Relaxed structures from a DFT study of Ta on B's site in free-standing monolayer h-BN

They can include metastable forms and reference structures, such as a clean host or a free molecule. Learned potentials proposed many of the starting structures, and made any amorphous part.

A slab (B80N81Ta, charge +1, net moment 1 μB), relaxed in rev-vdW-DF2:
162
Lattice="22.5838 0 0 -11.2919 19.5581 0 0 0 16" pbc="T T F"
N 11.292 3.623 7.042
B 10.038 4.348 7.04
B 12.545 4.348 7.039
N 7.529 5.795 7.047
N 10.038 5.795 7.017
N 12.546 5.795 7.016
N 15.055 5.795 7.046
B 6.277 6.52 7.047
B 8.785 6.52 7.016
B 11.292 6.519 7.006
B 13.799 6.52 7.016
B 16.307 6.52 7.047
N -3.766 7.968 7.023
N -1.256 7.967 7.043
N 1.256 7.967 7.043
N 3.766 7.968 7.023
N 6.275 7.967 7.007
N 8.783 7.968 7
N 11.292 7.968 6.999
N 13.8 7.968 7
N 16.309 7.967 7.007
B -2.512 8.694 7.012
B 0 8.694 7.02
B 2.512 8.694 7.012
B 5.022 8.693 7.002
B 7.53 8.691 7
B 10.038 8.691 7.004
B 12.546 8.691 7.004
B 15.054 8.691 7
B 17.562 8.693 7.002
N -5.02 10.14 6.989
N -2.51 10.14 6.983
N 0 10.14 6.983
N 2.51 10.14 6.982
N 5.02 10.14 6.988
N 7.53 10.141 7.007
N 10.038 10.141 7.028
N 12.546 10.141 7.029
N 15.054 10.141 7.008
B -3.765 10.865 6.987
B -1.255 10.865 6.979
B 1.255 10.865 6.979
B 3.765 10.865 6.986
B 6.274 10.862 7.008
B 8.784 10.863 7.041
B 13.8 10.863 7.042
B 16.309 10.862 7.009
N -6.274 12.312 7.042
N -3.765 12.314 7
N -1.255 12.314 6.981
N 1.255 12.314 6.98
N 3.765 12.314 6.999
N 6.274 12.312 7.04
B -5.018 13.035 7.039
B -2.509 13.038 6.999
B 0 13.038 6.986
B 2.509 13.038 6.998
B 5.018 13.035 7.037
N -2.51 14.488 7.023
N 0 14.488 7.002
N 2.51 14.488 7.022
B -1.254 15.212 7.019
B 1.254 15.212 7.019
N -1.255 16.661 7.037
N 1.254 16.661 7.037
B 0 17.386 7.038
N 0 18.835 7.049
B 7.539 0.003 7.147
B 10.04 0.002 7.065
B 12.544 0.002 7.065
B 15.045 0.003 7.145
N 7.528 1.451 7.148
N 10.037 1.45 7.066
N 12.546 1.45 7.066
N 15.055 1.451 7.146
B 8.785 2.176 7.092
B 11.292 2.176 7.055
B 13.798 2.176 7.091
N 8.783 3.623 7.072
N 13.801 3.623 7.071
B 7.532 4.349 7.091
B 15.051 4.349 7.09
N 5.02 5.793 7.102
N 17.563 5.793 7.102
B -1.259 6.527 7.133
B 1.259 6.527 7.133
B 3.772 6.526 7.09
B 18.812 6.526 7.09
B 11.292 10.862 7.061
N 8.785 12.314 7.102
N 11.292 12.313 7.141
N 13.799 12.314 7.103
B 7.526 13.029 7.104
B 15.058 13.029 7.106
N -5.019 14.486 7.085
N 5.019 14.486 7.083
B -3.761 15.21 7.069
B 3.761 15.21 7.067
N -3.763 16.661 7.103
N 3.763 16.661 7.101
B -2.506 17.386 7.074
B 2.506 17.386 7.073
N -2.507 18.835 7.089
N 2.506 18.835 7.088
B 6.281 2.179 7.215
B 16.303 2.179 7.213
N 6.275 3.623 7.167
N 16.308 3.623 7.166
B 5.027 4.35 7.192
B 17.557 4.35 7.191
N -2.515 5.802 7.161
N 0 5.801 7.206
N 2.515 5.802 7.161
B 10.038 13.03 7.183
B 12.546 13.03 7.184
N -7.524 14.479 7.187
N 7.524 14.479 7.186
B -6.267 15.204 7.173
B 6.267 15.204 7.171
N 6.267 16.657 7.249
B -5.008 17.384 7.188
B 5.008 17.384 7.186
N -5.008 18.835 7.214
N 5.008 18.835 7.212
B 5.05 0.005 7.342
B 17.534 0.005 7.341
N 5.023 1.452 7.344
N 17.561 1.452 7.343
N 3.768 3.623 7.324
N 18.815 3.623 7.323
B 2.528 4.371 7.308
B 20.055 4.371 7.307
N 10.038 14.483 7.323
N 12.545 14.483 7.324
B 8.771 15.183 7.323
B 13.813 15.183 7.324
N -6.267 16.657 7.251
B 0 4.376 7.388
B 11.292 15.193 7.447
B -7.502 17.37 7.419
B 7.502 17.37 7.418
B 3.78 2.183 7.455
B 18.804 2.183 7.454
N -1.271 3.658 7.468
N 1.27 3.658 7.469
N -8.76 16.629 7.488
N 8.76 16.629 7.487
N -7.49 18.83 7.494
N 7.489 18.83 7.493
N 2.519 1.456 7.72
N 20.065 1.456 7.719
N 11.292 16.648 7.718
B -1.298 2.264 7.773
B 1.298 2.264 7.773
B -9.984 17.302 7.78
B 9.983 17.302 7.779
B -8.685 19.553 7.782
B 8.685 19.553 7.781
N 0 1.677 8.152
N -9.846 18.722 8.154
N 9.845 18.722 8.154
Ta 0 0.004 9.021

A slab (B80N81Ta, net moment 2 μB), relaxed in rev-vdW-DF2:
162
Lattice="22.5838 0 0 -11.2919 19.5581 0 0 0 16" pbc="T T F"
N -3.765 7.969 6.94
N -1.255 7.97 6.939
N 1.256 7.971 6.947
B -5.02 8.693 6.931
B -2.51 8.694 6.916
B 0 8.695 6.918
B 2.511 8.694 6.93
N -5.019 10.141 6.909
N -2.51 10.142 6.881
N 0 10.143 6.879
N 2.511 10.143 6.898
N 5.02 10.141 6.935
B -6.274 10.865 6.937
B -3.765 10.867 6.892
B -1.255 10.867 6.874
B 1.256 10.867 6.883
B 3.765 10.867 6.915
N -3.765 12.316 6.898
N -1.255 12.316 6.873
N 1.256 12.316 6.883
N 3.765 12.316 6.923
B -5.019 13.039 6.944
B -2.51 13.041 6.894
B 0 13.041 6.884
B 2.511 13.04 6.911
N -2.51 14.489 6.92
N 0 14.49 6.905
N 2.511 14.489 6.937
B -1.255 15.214 6.925
B 1.256 15.214 6.933
B 10.037 0 7.02
B 12.548 0 7.023
N 10.036 1.449 7.034
N 12.549 1.449 7.035
B 11.292 2.172 7.029
N 11.292 3.621 7.023
N 13.803 3.621 7.049
B 10.037 4.345 7.025
B 12.548 4.344 7.022
N 7.527 5.793 7.029
N 10.037 5.793 7.007
N 12.547 5.793 7.002
N 15.057 5.793 7.017
N 17.567 5.792 7.046
B -3.767 6.523 7.014
B -1.256 6.525 7.032
B 1.257 6.525 7.038
B 3.767 6.523 7.028
B 6.273 6.517 7.019
B 8.782 6.517 7.005
B 11.292 6.517 6.996
B 13.802 6.517 6.995
B 16.312 6.517 7.003
N 3.766 7.97 6.959
N 6.274 7.966 6.976
N 8.783 7.966 6.988
N 11.292 7.966 6.988
N 13.802 7.966 6.974
N 16.311 7.966 6.955
B 5.02 8.693 6.953
B 7.529 8.691 6.978
B 10.038 8.691 6.992
B 12.547 8.691 6.985
B 15.056 8.691 6.958
N 7.529 10.14 6.978
N 10.038 10.14 7.011
N 12.546 10.14 7.001
N 15.055 10.14 6.955
B 6.274 10.865 6.964
B 8.784 10.865 7.014
B 11.292 10.864 7.035
B 13.801 10.865 6.997
N -6.273 12.313 6.959
N 6.274 12.313 6.987
N 13.8 12.313 7.045
B -7.527 13.034 7.031
B 5.02 13.039 6.971
N -5.019 14.488 6.985
N 5.019 14.488 7.012
B -3.765 15.213 6.971
B 3.765 15.213 6.993
N -3.765 16.662 7.015
N -1.255 16.662 6.957
N 1.256 16.662 6.965
N 3.765 16.662 7.034
B -2.51 17.386 6.999
B 0 17.386 6.972
B 2.511 17.386 7.011
N -2.51 18.835 7.031
N 0 18.835 6.999
N 2.511 18.835 7.04
B 7.528 0 7.095
B 15.057 0 7.105
N 7.523 1.449 7.11
N 15.061 1.449 7.114
B 8.78 2.172 7.063
B 13.805 2.172 7.064
N 6.271 3.621 7.138
N 8.781 3.621 7.052
N 16.313 3.621 7.133
B 7.526 4.344 7.07
B 15.059 4.344 7.064
B 17.568 4.344 7.145
N -2.513 5.803 7.07
N 0 5.804 7.101
N 2.513 5.803 7.079
N 5.018 5.792 7.06
N 8.784 12.313 7.063
N 11.292 12.312 7.103
B 7.527 13.034 7.055
B 10.039 13.037 7.141
B 12.546 13.037 7.131
N -7.525 14.48 7.1
N 7.525 14.48 7.123
B -6.272 15.21 7.079
B 6.273 15.21 7.103
B -5.018 17.385 7.106
B 5.018 17.385 7.125
B 6.267 2.173 7.179
B 16.317 2.173 7.181
B 5.017 4.344 7.152
B -2.518 4.365 7.227
B 2.518 4.365 7.231
B -8.774 15.194 7.243
N -6.271 16.658 7.159
N 6.271 16.658 7.18
N -5.017 18.834 7.15
N 5.018 18.834 7.164
B 5.026 0 7.286
B 17.558 0 7.296
N 5.013 1.45 7.298
N 17.571 1.45 7.303
N 3.762 3.622 7.27
N 18.822 3.622 7.266
B 0 4.371 7.292
N 10.039 14.482 7.267
N 12.546 14.482 7.258
B 8.775 15.195 7.259
B -7.517 17.376 7.333
B 7.518 17.376 7.349
B 3.756 2.173 7.409
B 18.828 2.174 7.411
N -1.267 3.66 7.378
N 1.267 3.66 7.379
B 11.293 15.205 7.391
N -8.763 16.63 7.397
N 8.765 16.631 7.41
N -7.508 18.83 7.422
N 7.51 18.83 7.434
N 2.505 1.458 7.672
N 20.079 1.459 7.675
B -1.273 2.261 7.738
B 1.272 2.26 7.737
N 11.293 16.641 7.663
B -9.989 17.323 7.723
B 9.992 17.325 7.727
B -8.737 19.539 7.724
B 8.74 19.54 7.729
N -9.877 18.716 8.09
N 9.882 18.719 8.091
N 0 1.703 8.154
Ta 0.005 0.02 9.127

A slab (B80N81Ta, charge -1, net moment 3 μB), relaxed in rev-vdW-DF2:
162
Lattice="22.5838 0 0 -11.2919 19.5581 0 0 0 16" pbc="T T F"
N -2.509 10.141 6.831
N 0 10.141 6.815
N 2.51 10.141 6.829
B -3.764 10.865 6.842
B -1.255 10.864 6.807
B 1.255 10.864 6.806
B 3.764 10.865 6.839
N -3.764 12.315 6.831
N -1.255 12.314 6.785
N 1.255 12.314 6.784
N 3.765 12.315 6.827
B -2.51 13.039 6.808
B 0 13.039 6.781
B 2.51 13.039 6.804
N -2.51 14.488 6.819
N 0 14.488 6.787
N 2.51 14.488 6.814
B -1.256 15.213 6.811
B 1.256 15.213 6.808
N -1.255 16.661 6.837
N 1.255 16.661 6.834
B 0 17.385 6.848
B 10.036 0 6.915
B 12.548 0 6.912
N 10.036 1.449 6.944
N 12.548 1.449 6.941
B 11.292 2.172 6.947
N -3.764 7.968 6.915
N -1.254 7.968 6.906
N 1.255 7.968 6.907
N 3.764 7.968 6.917
N 6.272 7.967 6.934
N 16.311 7.967 6.933
B -5.017 8.692 6.905
B -2.508 8.69 6.881
B 0 8.69 6.873
B 2.508 8.69 6.881
B 5.017 8.691 6.905
B 7.527 8.693 6.937
B 15.057 8.693 6.936
N -5.019 10.141 6.873
N 5.019 10.141 6.871
N 7.528 10.143 6.929
N 15.055 10.143 6.931
B -6.273 10.867 6.903
B 6.274 10.867 6.901
N -6.273 12.315 6.913
N 6.273 12.315 6.908
B -5.02 13.041 6.881
B 5.02 13.041 6.875
N -5.019 14.488 6.907
N 5.019 14.488 6.9
B -3.766 15.213 6.876
B 3.766 15.213 6.87
N -3.764 16.661 6.912
N 3.764 16.661 6.904
B -2.512 17.385 6.888
B 2.512 17.385 6.883
N -2.509 18.834 6.925
N 0 18.834 6.882
N 2.509 18.834 6.919
B 7.525 -0.001 7.001
B 15.059 -0.001 6.994
N 7.525 1.448 7.029
N 15.059 1.448 7.022
B 8.777 2.171 6.987
B 13.806 2.171 6.982
N 8.781 3.621 6.993
N 11.292 3.621 6.96
N 13.803 3.621 6.988
B 7.522 4.343 7.022
B 10.035 4.345 6.971
B 12.548 4.345 6.969
B 15.061 4.343 7.017
N -2.51 5.799 7.048
N 5.016 5.792 7.024
N 7.526 5.794 6.989
N 10.037 5.795 6.966
N 12.547 5.795 6.964
N 15.057 5.794 6.985
N 17.567 5.792 7.02
B -3.761 6.517 6.992
B -1.253 6.517 7.006
B 1.254 6.517 7.007
B 3.762 6.517 6.995
B 6.269 6.516 6.981
B 8.78 6.519 6.967
B 11.292 6.519 6.962
B 13.804 6.519 6.965
B 16.315 6.516 6.978
N 8.782 7.968 6.952
N 11.292 7.969 6.96
N 13.802 7.968 6.951
B 10.037 8.695 6.962
B 12.547 8.695 6.961
N 10.037 10.143 6.978
N 12.546 10.143 6.979
B 8.783 10.871 6.971
B 11.292 10.872 7.008
B 13.8 10.871 6.973
N 8.784 12.318 7.011
N 13.8 12.318 7.014
B -7.528 13.042 6.989
B 7.528 13.042 6.984
N -7.525 14.485 7.045
N 7.525 14.485 7.039
B -6.274 15.214 7.005
B 6.275 15.214 6.998
B -5.021 17.385 7.01
B 5.021 17.385 7.002
N 5.015 18.833 7.046
B 6.263 2.169 7.114
B 16.321 2.169 7.107
N 6.271 3.621 7.088
N 16.313 3.621 7.081
B 5.01 4.34 7.112
B 17.574 4.34 7.106
N 0 5.799 7.07
N 2.51 5.799 7.051
N 11.292 12.317 7.072
B 10.039 13.05 7.097
B 12.545 13.05 7.099
N -6.27 16.659 7.071
N 6.27 16.659 7.062
N -5.015 18.833 7.055
N 5.017 1.448 7.228
N 17.567 1.448 7.22
N 3.762 3.621 7.227
N 18.821 3.62 7.221
B -2.508 4.35 7.194
B 0 4.352 7.25
B 2.508 4.35 7.198
N 10.038 14.49 7.212
N 12.546 14.49 7.215
B -8.779 15.211 7.19
B 8.779 15.211 7.185
B -7.523 17.382 7.249
B 7.523 17.382 7.242
B -6.27 19.555 7.199
B 6.27 19.555 7.191
N -1.263 3.644 7.326
N 1.263 3.644 7.329
B 11.292 15.229 7.344
N -8.768 16.642 7.324
N 8.768 16.643 7.318
N -7.505 18.83 7.329
N 7.505 18.83 7.321
B 3.749 2.165 7.357
B 18.835 2.165 7.35
N 2.515 1.452 7.611
N 20.069 1.452 7.606
N 11.292 16.654 7.602
B -1.252 2.218 7.663
B 1.252 2.218 7.666
B -9.997 17.364 7.66
B 9.997 17.364 7.657
B -8.745 19.533 7.665
B 8.745 19.533 7.66
N -0.001 1.636 8.037
N -9.875 18.739 8.035
N 9.874 18.739 8.032
Ta 11.29 19.556 9.218
